Relaxed structures from a DFT study of interstitial C near the interface of SiO2 on the polar faces of 4H-SiC

They can include metastable forms and reference structures, such as a clean host or a free molecule. Learned potentials proposed many of the starting structures, and made any amorphous part.

A periodic cell (C92H8O63Si120, charge -4), relaxed in r2SCAN:
283
Lattice="11.0972 0 0 -0.4268 11.089 0 -0.8096 0.6209 25.9901" pbc="T T T"
C 4.044 4.626 0.482
C 3.163 7.63 0.619
C 10.838 0.111 0.737
C 7.953 1.046 0.736
C 4.92 1.631 0.652
C 1.882 2.384 0.749
C 0.966 5.297 0.725
C 6.152 6.854 0.683
C 8.268 9.017 0.702
C 10.003 3.054 0.763
C 7.02 3.892 0.768
C 9.176 6.064 0.811
C 0.177 8.289 0.797
C 5.292 9.815 0.788
C 2.306 10.566 0.758
Si 3.62 2.897 1.235
Si 2.758 5.851 1.17
Si 6.58 2.178 1.35
Si 5.717 5.126 1.289
Si 4.876 8.079 1.335
Si 1.888 8.821 1.337
Si 7.029 10.317 1.279
Si 1.438 0.67 1.374
Si 0.597 3.568 1.382
Si 8.73 4.313 1.376
Si -0.233 6.586 1.434
Si 7.842 7.317 1.352
Si 9.971 9.504 1.368
Si 4.024 11.044 1.365
Si 9.638 1.364 1.489
C 2.754 5.836 3.122
C 6.59 2.148 3.23
C 3.614 2.894 3.166
C 5.726 5.107 3.19
C 7.873 7.309 3.234
C 4.88 8.068 3.215
C 1.907 8.797 3.223
C 7.034 10.303 3.194
C 4.035 11.034 3.239
C 1.465 0.662 3.254
C 9.597 1.389 3.324
C 0.614 3.608 3.256
C 8.735 4.349 3.252
C -0.224 6.572 3.282
C 9.998 9.522 3.254
Si 5.311 3.378 3.835
Si 2.332 4.119 3.819
Si 4.449 6.335 3.812
Si 1.498 7.059 3.847
Si 6.59 8.567 3.832
Si 6.177 0.421 3.859
Si 3.181 1.167 3.854
Si 0.206 1.891 3.9
Si 8.295 2.621 3.891
Si 10.446 4.838 3.886
Si 7.437 5.582 3.854
Si 9.582 7.799 3.882
Si 3.611 9.3 3.861
Si 0.622 10.018 3.871
Si 8.721 10.755 3.889
C 5.319 3.359 5.741
C 2.345 4.101 5.733
C 7.449 5.576 5.749
C 4.463 6.317 5.726
C 1.496 7.051 5.743
C 6.6 8.541 5.739
C 6.177 0.402 5.756
C 3.189 1.147 5.754
C 0.205 1.877 5.785
C 8.303 2.619 5.774
C 10.444 4.832 5.768
C 9.588 7.79 5.767
C 3.616 9.279 5.752
C 0.626 10.006 5.764
C 8.73 10.742 5.777
Si 1.488 0.647 6.392
Si 9.586 1.387 6.394
Si 6.596 2.128 6.389
Si 3.62 2.872 6.378
Si 0.641 3.611 6.384
Si 8.734 4.347 6.386
Si 5.742 5.089 6.37
Si 2.769 5.826 6.376
Si -0.213 6.562 6.376
Si 7.875 7.308 6.373
Si 4.894 8.048 6.368
Si 1.917 8.78 6.38
Si 10.016 9.518 6.392
Si 7.023 10.265 6.395
Si 4.045 11.007 6.385
C 1.493 0.667 8.277
C 9.594 1.407 8.274
C 6.603 2.141 8.282
C 3.634 2.888 8.273
C 0.65 3.627 8.265
C 8.748 4.363 8.266
C 5.754 5.108 8.262
C 2.78 5.843 8.27
C -0.205 6.584 8.256
C 7.885 7.329 8.258
C 4.906 8.066 8.264
C 1.927 8.798 8.268
C 10.024 9.544 8.275
C 7.033 10.284 8.288
C 4.055 11.024 8.281
Si 7.893 0.924 8.926
Si 4.903 1.657 8.937
Si 1.931 2.398 8.905
Si 10.042 3.129 8.896
Si 7.034 3.871 8.893
Si 4.053 4.61 8.914
Si 1.073 5.352 8.904
Si 9.177 6.102 8.873
Si 6.181 6.836 8.901
Si 3.208 7.569 8.909
Si 0.217 8.315 8.892
Si 8.315 9.053 8.909
Si 5.329 9.788 8.919
Si 2.351 10.527 8.903
Si -0.647 11.275 8.908
C 9.183 6.12 10.736
C 7.904 0.943 10.837
C 1.944 2.412 10.785
C 10.061 3.137 10.775
C 7.048 3.882 10.766
C 4.062 4.621 10.812
C 1.085 5.367 10.796
C 6.189 6.85 10.796
C 3.22 7.587 10.813
C 0.224 8.332 10.763
C 8.322 9.069 10.801
C 5.338 9.8 10.825
C 2.36 10.54 10.789
C -0.642 11.296 10.798
C 4.911 1.664 10.857
Si 1.506 0.694 11.391
Si 0.659 3.641 11.447
Si 8.784 4.387 11.351
Si 5.783 5.111 11.407
Si 2.789 5.859 11.443
Si -0.217 6.592 11.398
Si 7.906 7.325 11.408
Si 1.923 8.82 11.409
Si 10.044 9.561 11.395
Si 9.617 1.445 11.474
Si 6.627 2.183 11.47
Si 3.623 2.907 11.478
Si 4.924 8.077 11.47
Si 7.046 10.301 11.452
Si 4.051 11.014 11.474
C 8.811 4.388 13.138
C 1.516 0.683 13.245
C -0.217 6.605 13.233
C 0.691 3.619 13.305
C 5.8 5.107 13.272
C 2.807 5.879 13.344
C 7.915 7.317 13.29
C 1.92 8.825 13.284
C 10.046 9.568 13.265
C 7.043 10.31 13.345
C 9.625 1.455 13.439
C 6.629 2.185 13.382
C 3.625 2.914 13.424
C 4.939 8.075 13.417
C 4.051 10.987 13.397
Si 3.199 1.154 13.945
Si 0.287 1.921 13.943
Si 7.569 5.538 13.869
Si 4.552 6.318 13.928
Si 1.443 7.103 13.866
Si 9.641 7.815 13.85
Si 0.648 10.06 13.869
Si 8.769 10.788 13.93
Si 6.182 0.457 13.983
Si 8.36 2.805 13.973
Si 5.351 3.427 13.971
Si 2.307 4.187 13.993
Si 6.684 8.56 13.966
Si 3.579 9.235 14.039
Si 10.48 4.859 14.094
H 1.271 7.162 15.311
O 9.555 7.972 15.488
O 0.693 10.229 15.52
O 6.041 0.523 15.596
O 3.017 1.003 15.583
O 0.54 1.702 15.599
O 5.298 3.619 15.617
O 2.108 4.443 15.621
C 7.875 4.917 15.616
O 4.757 6.191 15.569
O 7.003 8.584 15.603
O 8.76 10.537 15.564
C 8.289 3.619 15.702
O 3.336 8.954 15.666
Si 8.5 9.03 16.14
Si 1.577 0.556 16.201
H 7.889 5.537 16.501
Si 5.104 4.935 16.552
H -0.545 2.019 16.775
Si 2.335 5.141 17.066
O 2.364 6.765 17.08
Si 3.041 8.245 17.117
Si 6.168 0.765 17.192
Si 8.568 2.818 17.341
O 7.29 1.849 17.45
O 9.928 1.991 17.517
O 3.809 4.633 17.479
O 6.129 5.338 17.74
O 8.737 9.004 17.712
O 5.982 10.354 17.744
O 1.631 0.427 17.808
O 4.804 1.394 17.836
O 4.479 8.142 17.839
O 2.053 9.122 18.066
O 1.403 4.583 18.27
O 8.552 3.974 18.472
Si 5.519 9.098 18.628
O 8.887 6.605 18.8
Si 1.441 10.347 18.943
Si 8.342 8.117 18.998
O 6.731 8.138 19.081
Si 4.472 2.227 19.188
O 2.892 2.59 19.211
Si 5.765 5.075 19.328
O 5.363 3.522 19.47
Si 8.592 5.176 19.514
Si 1.769 3.677 19.582
O 0.021 10.064 19.646
O 7.985 0.742 19.776
H 4.721 5.962 19.837
O 4.782 9.633 19.942
O 0.408 2.977 20.095
O 7.12 5.309 20.19
O 2.451 10.677 20.188
O 8.986 8.723 20.331
O 4.815 1.25 20.419
O 9.719 4.888 20.627
Si 4.008 10.805 20.705
O 2.341 4.578 20.837
Si -1.004 9.767 20.879
Si 8.56 0.995 21.177
Si -0.669 3.535 21.194
O 9.319 2.449 21.53
O 9.39 11.031 21.563
O 1.024 6.611 21.753
O -0.153 8.979 22.027
Si 1.557 5.128 22.153
O 4.505 10.632 22.238
O 7.365 0.901 22.36
O 0.297 4.113 22.419
Si 0.215 7.602 22.742
Si 5.613 11.483 23.102
O 9.964 6.806 23.207
O 2.455 5.351 23.49
O 5.171 1.5 23.874
O 1.185 7.875 24.019
O 8.824 4.469 24.086
O 4.169 3.684 24.233
O 9.741 2.034 24.28
O 5.006 6.007 24.262
O 3.939 8.227 24.265
O 6.678 8.21 24.265
O 2.349 10.126 24.319
O 8.677 10.363 24.333
O -0.022 11.233 24.329
O 2.584 1.607 24.374
O 6.095 10.586 24.355
Si 9.586 5.878 24.472
Si 3.64 5.14 24.592
Si 4.057 2.192 24.773
Si 5.301 7.51 24.811
Si 2.438 8.576 24.768
Si 7.296 9.645 24.845
Si 1.473 11.331 24.911
Si 9.601 11.626 24.86
Si 8.78 3.121 25.028
O 7.428 2.148 25.316
O -0.096 5.665 25.277
O 8.556 6.777 25.351
H 0.995 3.023 25.645
H 6.242 4.491 25.663
H -0.654 8.863 25.692
H 4.452 10.453 25.687

A periodic cell (C92H8O63Si120, charge -4), relaxed in r2SCAN:
283
Lattice="11.0972 0 0 -0.4268 11.089 0 -0.8096 0.6209 25.9901" pbc="T T T"
C 4.056 4.655 0.487
C 4.944 1.653 0.621
C 3.164 7.652 0.623
C 10.853 0.131 0.749
C 7.964 1.076 0.739
C 1.894 2.406 0.75
C 0.972 5.322 0.734
C 6.158 6.881 0.691
C 8.271 9.057 0.682
C 10.01 3.082 0.772
C 7.026 3.917 0.78
C 9.177 6.092 0.811
C 0.179 8.31 0.806
C 5.31 9.834 0.77
C 2.318 10.59 0.757
Si 3.637 2.917 1.224
Si 2.764 5.873 1.18
Si 5.722 5.15 1.303
Si 7.847 7.35 1.349
Si 4.878 8.101 1.338
Si 1.892 8.843 1.343
Si 7.037 10.345 1.284
Si 1.45 0.691 1.383
Si 6.588 2.201 1.357
Si 0.604 3.588 1.39
Si 8.734 4.338 1.385
Si -0.231 6.606 1.444
Si 9.975 9.526 1.374
Si 4.04 11.067 1.352
Si 9.648 1.388 1.495
C 2.746 5.845 3.131
C 6.584 2.157 3.236
C 3.611 2.902 3.164
C 5.72 5.119 3.201
C 7.868 7.323 3.235
C 4.871 8.081 3.219
C 1.899 8.806 3.23
C 7.028 10.31 3.199
C 4.034 11.045 3.233
C 1.462 0.669 3.262
C 9.59 1.399 3.332
C 0.609 3.617 3.263
C 8.729 4.359 3.263
C -0.234 6.581 3.292
C 9.989 9.533 3.261
Si 5.302 3.385 3.839
Si 2.323 4.123 3.828
Si 4.439 6.344 3.818
Si 6.581 8.573 3.838
Si 6.169 0.428 3.863
Si 3.176 1.174 3.856
Si 0.199 1.898 3.906
Si 8.286 2.629 3.9
Si 10.439 4.845 3.897
Si 7.429 5.591 3.862
Si 1.486 7.065 3.856
Si 9.571 7.808 3.89
Si 3.601 9.311 3.864
Si 0.614 10.026 3.878
Si 8.712 10.763 3.898
C 2.323 4.093 5.746
C 4.439 6.311 5.736
C 6.579 8.533 5.748
C 6.155 0.396 5.762
C 3.169 1.14 5.76
C 0.184 1.872 5.797
C 8.282 2.613 5.786
C 5.295 3.353 5.751
C 10.422 4.825 5.783
C 7.428 5.57 5.76
C 1.471 7.046 5.756
C 9.566 7.784 5.779
C 3.592 9.275 5.761
C 0.604 10.002 5.774
C 8.711 10.737 5.788
Si 1.467 0.642 6.402
Si 9.564 1.381 6.407
Si 6.573 2.122 6.4
Si 3.595 2.861 6.389
Si 0.617 3.602 6.401
Si 8.709 4.339 6.402
Si 5.719 5.08 6.38
Si 2.741 5.817 6.386
Si -0.24 6.553 6.393
Si 7.853 7.299 6.386
Si 4.87 8.039 6.374
Si 1.891 8.773 6.391
Si 9.996 9.51 6.404
Si 7.001 10.257 6.4
Si 4.022 11 6.393
C 1.464 0.651 8.292
C 9.565 1.391 8.292
C 6.573 2.124 8.294
C 3.598 2.864 8.289
C 0.614 3.607 8.29
C 8.715 4.342 8.288
C 5.721 5.086 8.274
C 2.741 5.824 8.282
C -0.244 6.561 8.28
C 7.857 7.306 8.273
C 4.873 8.047 8.268
C 1.89 8.777 8.284
C 9.999 9.522 8.288
C 7.003 10.265 8.291
C 4.024 11.008 8.293
Si 7.86 0.903 8.936
Si 1.893 2.381 8.928
Si 10.002 3.112 8.932
Si 7.002 3.848 8.915
Si 4.014 4.589 8.921
Si 1.034 5.33 8.925
Si 9.139 6.072 8.909
Si 6.148 6.816 8.906
Si 3.175 7.547 8.916
Si 0.179 8.282 8.915
Si 8.285 9.033 8.914
Si 5.298 9.768 8.921
Si 2.318 10.505 8.913
Si -0.677 11.252 8.919
Si 4.875 1.639 8.954
C 7.868 0.908 10.843
C 1.897 2.384 10.825
C 10.003 3.112 10.823
C 7 3.843 10.793
C 4.009 4.589 10.806
C 1.032 5.328 10.829
C 9.13 6.069 10.786
C 6.145 6.819 10.792
C 3.177 7.552 10.819
C 0.177 8.272 10.806
C 8.284 9.037 10.794
C 5.299 9.769 10.821
C 2.317 10.503 10.799
C -0.676 11.255 10.804
C 4.877 1.636 10.88
Si 1.462 0.652 11.409
Si 8.695 4.348 11.441
Si 5.734 5.084 11.414
Si 2.744 5.824 11.449
Si -0.276 6.537 11.446
Si 7.852 7.296 11.429
Si 1.883 8.779 11.422
Si 9.997 9.521 11.408
Si 7.009 10.264 11.448
Si 9.58 1.398 11.487
Si 6.603 2.141 11.509
Si 3.59 2.883 11.496
Si 0.605 3.6 11.478
Si 4.886 8.046 11.466
Si 4.013 10.978 11.473
C 5.714 5.071 13.233
C 1.476 0.637 13.262
C 8.677 4.335 13.259
C 2.743 5.841 13.346
C -0.296 6.507 13.343
C 7.855 7.31 13.27
C 1.868 8.771 13.296
C 10.008 9.514 13.277
C 7 10.271 13.333
C 9.598 1.383 13.415
C 6.611 2.129 13.441
C 3.583 2.882 13.448
C 0.608 3.586 13.384
C 4.892 8.042 13.4
C 4.003 10.945 13.38
Si 3.164 1.113 13.94
Si 4.499 6.281 13.899
Si 1.402 7.053 13.902
Si 9.548 7.776 13.867
Si 0.606 10.01 13.886
Si 8.726 10.738 13.922
Si 6.135 0.392 13.978
Si 0.232 1.843 13.988
Si 5.339 3.404 13.956
Si 2.268 4.158 14.027
Si 10.313 4.754 14.005
Si 6.638 8.526 13.962
Si 3.542 9.195 14.027
Si 8.367 2.702 14.113
Si 7.409 5.572 14.125
H 1.274 7.133 15.351
O 4.665 6.179 15.538
O 9.496 7.939 15.503
O 0.686 10.16 15.539
O 3.005 0.955 15.575
O 0.509 1.609 15.632
O 5.446 3.595 15.59
O 6.937 8.595 15.606
O 8.722 10.508 15.559
O 5.533 11.403 15.59
O 2.067 4.436 15.655
O 3.324 8.932 15.658
C 9.908 4.152 15.76
C 9.008 3.142 15.908
Si 8.44 9.007 16.134
Si 1.579 0.494 16.204
Si 5.292 4.97 16.448
H -0.646 4.5 16.639
H 10.519 1.594 17.024
Si 6.109 0.697 17.144
Si 2.484 5.113 17.076
O 2.41 6.733 17.097
Si 3.075 8.211 17.103
O 7.256 1.761 17.31
O 3.978 4.622 17.405
O 6.324 5.316 17.646
O 4.745 1.387 17.728
O 8.687 8.995 17.708
Si 8.69 2.349 17.841
O 4.527 8.106 17.795
O 1.264 11.48 17.811
O 10.046 1.439 17.852
O 5.977 10.369 17.892
O 2.114 9.084 18.082
O 1.566 4.57 18.302
O 8.812 3.882 18.459
O 8.953 6.551 18.724
Si 5.524 9.025 18.657
Si 1.484 10.31 18.933
Si 8.356 8.029 18.953
Si 4.546 2.198 19.118
O 6.745 8.065 19.091
Si 5.897 5.011 19.212
O 2.997 2.611 19.337
O 5.501 3.452 19.357
O 8.255 1.643 19.535
Si 8.713 5.111 19.452
O 0.062 9.991 19.614
Si 1.891 3.731 19.656
H 4.844 5.886 19.723
O 4.768 9.489 19.997
O 7.232 5.216 20.112
O 0.524 3.047 20.182
O 2.478 10.674 20.185
O 4.973 1.135 20.253
O 9.002 8.65 20.284
O 9.811 4.948 20.632
Si 4.042 10.755 20.666
Si 10.056 9.765 20.782
O 2.419 4.708 20.873
Si 8.639 1.288 21.02
O 9.239 11.087 21.188
Si -0.546 3.65 21.261
O 9.491 2.533 21.687
O 1.036 6.755 21.753
O 7.326 0.991 22.022
O -0.27 9.089 22.054
Si 1.627 5.294 22.171
O 4.529 10.69 22.209
O 0.39 4.261 22.474
Si 0.171 7.705 22.746
Si 5.665 11.595 22.975
O 9.954 6.853 23.204
O 2.517 5.542 23.502
O 5.236 1.624 23.758
O 1.129 7.981 24.027
O 8.851 4.498 24.084
O 4.113 3.734 24.196
O 6.227 10.739 24.219
O 2.644 1.609 24.343
O 9.749 2.06 24.31
O 5.069 6.028 24.288
O 3.921 8.212 24.264
O 6.647 8.305 24.261
O 2.389 10.153 24.327
O 8.737 10.386 24.319
O 0.012 11.292 24.321
Si 9.59 5.919 24.473
Si 3.671 5.204 24.605
Si 4.103 2.232 24.725
Si 5.309 7.546 24.823
Si 2.43 8.6 24.774
Si 7.318 9.722 24.816
Si 1.508 11.36 24.91
Si 9.637 11.657 24.88
Si 8.79 3.16 25.042
O 7.425 2.203 25.315
O -0.093 5.717 25.281
O 8.536 6.799 25.346
H 0.998 3.04 25.645
H 6.251 4.52 25.676
H -0.653 8.879 25.701
H 4.476 10.472 25.667

A periodic cell (C92H8O63Si120, charge -3, net moment 1 μB), relaxed in r2SCAN:
283
Lattice="11.0972 0 0 -0.4268 11.089 0 -0.8096 0.6209 25.9901" pbc="T T T"
C 4.036 4.618 0.493
C 3.155 7.621 0.622
C 10.829 0.104 0.74
C 7.944 1.036 0.737
C 4.91 1.623 0.659
C 0.956 5.289 0.725
C 6.142 6.847 0.69
C 8.259 9.009 0.707
C 1.871 2.376 0.753
C 9.994 3.044 0.767
C 7.012 3.882 0.772
C 9.168 6.056 0.813
C 0.168 8.281 0.798
C 5.282 9.806 0.791
C 2.297 10.556 0.759
Si 3.609 2.889 1.236
Si 2.745 5.844 1.169
Si 6.574 2.167 1.35
Si 5.711 5.119 1.289
Si 4.864 8.071 1.334
Si 1.88 8.812 1.338
Si 7.019 10.309 1.273
Si 1.431 0.659 1.372
Si 0.586 3.562 1.381
Si 8.722 4.305 1.377
Si -0.24 6.578 1.433
Si 7.835 7.309 1.352
Si 9.964 9.495 1.367
Si 4.015 11.035 1.367
Si 9.627 1.358 1.488
C 2.743 5.834 3.124
C 6.582 2.145 3.233
C 3.605 2.893 3.167
C 5.718 5.103 3.193
C 7.864 7.307 3.235
C 4.869 8.065 3.217
C 1.897 8.795 3.226
C 7.025 10.301 3.193
C 4.026 11.03 3.243
C 1.457 0.66 3.255
C 9.588 1.385 3.326
C 0.606 3.604 3.258
C 8.726 4.347 3.255
C -0.232 6.568 3.284
C 9.99 9.518 3.254
Si 5.301 3.379 3.838
Si 2.324 4.12 3.82
Si 4.44 6.333 3.815
Si 1.488 7.06 3.847
Si 6.582 8.565 3.832
Si 6.167 0.421 3.859
Si 3.173 1.168 3.854
Si 0.198 1.889 3.904
Si 8.288 2.622 3.89
Si 10.438 4.838 3.888
Si 7.429 5.582 3.855
Si 9.573 7.797 3.882
Si 3.6 9.3 3.862
Si 0.613 10.019 3.873
Si 8.714 10.751 3.891
C 5.311 3.373 5.743
C 2.338 4.115 5.734
C 7.441 5.587 5.75
C 4.455 6.331 5.728
C 1.489 7.064 5.745
C 6.592 8.555 5.738
C 6.169 0.413 5.756
C 3.182 1.163 5.756
C 0.198 1.889 5.787
C 8.295 2.628 5.773
C 10.437 4.842 5.769
C 9.582 7.801 5.768
C 3.607 9.293 5.756
C 0.619 10.02 5.767
C 8.724 10.752 5.777
Si 1.48 0.66 6.396
Si 9.579 1.395 6.392
Si 6.587 2.138 6.388
Si 3.611 2.885 6.382
Si 0.634 3.621 6.385
Si 8.726 4.356 6.384
Si 5.733 5.1 6.37
Si 2.76 5.836 6.379
Si -0.221 6.571 6.376
Si 7.867 7.318 6.372
Si 4.886 8.059 6.369
Si 1.908 8.791 6.384
Si 10.009 9.527 6.394
Si 7.015 10.274 6.395
Si 4.037 11.019 6.387
C 1.485 0.671 8.281
C 9.584 1.405 8.27
C 6.59 2.141 8.276
C 3.62 2.889 8.278
C 0.642 3.629 8.266
C 8.737 4.362 8.262
C 5.74 5.11 8.259
C 2.767 5.844 8.274
C -0.215 6.585 8.255
C 7.873 7.331 8.253
C 4.894 8.067 8.264
C 1.915 8.8 8.271
C 10.015 9.543 8.275
C 7.022 10.284 8.285
C 4.043 11.025 8.282
Si 7.881 0.924 8.925
Si 4.89 1.658 8.941
Si 1.918 2.402 8.917
Si 10.034 3.125 8.89
Si 7.018 3.869 8.884
Si 4.041 4.611 8.919
Si 1.061 5.352 8.91
Si 9.165 6.104 8.867
Si 6.17 6.836 8.9
Si 3.197 7.57 8.914
Si 0.205 8.311 8.896
Si 8.304 9.053 8.907
Si 5.318 9.789 8.921
Si 2.34 10.528 8.909
Si -0.656 11.274 8.908
C 7.024 3.87 10.75
C 9.169 6.113 10.727
C 7.891 0.935 10.828
C 1.926 2.413 10.806
C 10.049 3.125 10.764
C 4.049 4.617 10.817
C 1.068 5.359 10.806
C 6.176 6.844 10.792
C 3.206 7.581 10.816
C 0.21 8.318 10.773
C 8.309 9.063 10.796
C 5.323 9.795 10.824
C 2.346 10.534 10.794
C -0.651 11.287 10.793
C 4.894 1.66 10.86
Si 8.754 4.37 11.305
Si 1.491 0.687 11.401
Si 5.775 5.108 11.411
Si -0.235 6.585 11.399
Si 7.892 7.322 11.406
Si 1.911 8.814 11.416
Si 10.03 9.556 11.397
Si 9.604 1.432 11.469
Si 6.615 2.172 11.47
Si 3.613 2.907 11.495
Si 0.635 3.635 11.456
Si 2.776 5.855 11.451
Si 4.913 8.074 11.472
Si 7.032 10.296 11.451
Si 4.039 11.01 11.481
C 8.763 4.363 13.078
C 1.503 0.687 13.252
C 5.803 5.111 13.269
C 2.794 5.879 13.349
C -0.243 6.588 13.259
C 7.905 7.324 13.279
C 1.902 8.82 13.29
C 10.036 9.566 13.262
C 7.029 10.307 13.338
C 9.616 1.438 13.413
C 6.622 2.177 13.37
C 3.61 2.925 13.447
C 0.638 3.632 13.35
C 4.929 8.076 13.412
C 4.038 10.987 13.401
Si 7.589 5.549 13.89
Si 4.552 6.317 13.925
Si 1.436 7.099 13.881
Si 9.614 7.823 13.86
Si 0.634 10.062 13.877
Si 8.754 10.784 13.922
Si 6.174 0.459 13.986
Si 3.189 1.156 13.956
Si 0.257 1.906 13.964
Si 8.368 2.786 13.978
Si 5.366 3.431 13.968
Si 2.282 4.201 14.021
Si 10.353 4.852 13.962
Si 6.675 8.56 13.968
Si 3.57 9.235 14.043
H 1.269 7.163 15.327
O 9.556 8 15.49
O 0.687 10.226 15.525
O 6.049 0.534 15.595
O 3.012 1.002 15.591
O 0.535 1.695 15.609
O 5.399 3.633 15.607
C 8.499 3.597 15.639
O 2.031 4.488 15.637
C 8.131 4.996 15.556
O 4.76 6.195 15.558
O 7.002 8.589 15.599
O 8.746 10.553 15.556
O 3.332 8.959 15.664
Si 8.493 9.051 16.147
Si 1.575 0.55 16.213
Si 5.159 4.946 16.531
H 8.171 5.595 16.453
H -0.519 1.95 16.865
Si 2.372 5.155 17.084
O 2.402 6.777 17.092
Si 3.067 8.263 17.129
Si 6.21 0.783 17.194
Si 8.629 2.813 17.289
O 7.307 1.895 17.433
O 3.848 4.615 17.428
O 9.921 1.896 17.572
O 6.191 5.347 17.704
O 8.748 9.028 17.714
O 6.044 10.366 17.729
O 1.635 0.43 17.817
O 4.835 1.381 17.848
O 4.514 8.172 17.826
O 2.075 9.134 18.075
O 1.45 4.603 18.294
O 8.633 3.997 18.404
Si 5.559 9.123 18.621
O 8.931 6.624 18.78
Si 8.366 8.125 18.995
Si 1.46 10.356 18.957
O 6.754 8.142 19.079
Si 4.51 2.235 19.188
O 2.931 2.603 19.206
Si 5.823 5.079 19.295
O 5.405 3.532 19.438
Si 8.649 5.177 19.467
Si 1.805 3.677 19.597
O 0.045 10.066 19.665
O 7.936 0.717 19.801
H 4.779 5.97 19.796
O 4.811 9.665 19.924
O 0.446 2.964 20.096
O 7.18 5.298 20.153
O 2.477 10.695 20.192
O 9.004 8.725 20.333
O 4.836 1.276 20.439
O 9.767 4.886 20.59
Si 4.036 10.825 20.7
O 2.364 4.574 20.86
Si -0.993 9.772 20.886
Si 8.556 0.995 21.178
Si -0.649 3.527 21.173
O 9.326 2.451 21.503
O 9.394 11.037 21.562
O 1.025 6.608 21.762
O -0.155 8.982 22.045
Si 1.557 5.124 22.159
O 4.527 10.634 22.236
O 7.385 0.918 22.393
O 0.298 4.106 22.417
Si 0.209 7.597 22.744
Si 5.624 11.486 23.106
O 9.958 6.796 23.209
O 2.443 5.351 23.509
O 5.173 1.491 23.889
O 1.17 7.864 24.033
O 8.807 4.463 24.095
O 4.16 3.677 24.245
O 9.736 2.027 24.282
O 5.002 5.996 24.277
O 3.931 8.215 24.27
O 6.672 8.2 24.276
O 2.346 10.116 24.325
O 8.676 10.348 24.342
O -0.028 11.226 24.334
O 2.58 1.598 24.382
O 6.093 10.582 24.365
Si 9.578 5.87 24.469
Si 3.632 5.133 24.595
Si 4.052 2.183 24.774
Si 5.294 7.502 24.813
Si 2.429 8.564 24.766
Si 7.291 9.636 24.846
Si 1.467 11.321 24.908
Si 9.594 11.618 24.855
Si 8.773 3.111 25.026
O 7.424 2.132 25.324
O -0.107 5.647 25.282
O 8.552 6.77 25.356
H 0.984 3.013 25.649
H 6.231 4.484 25.667
H -0.66 8.856 25.693
H 4.442 10.443 25.689
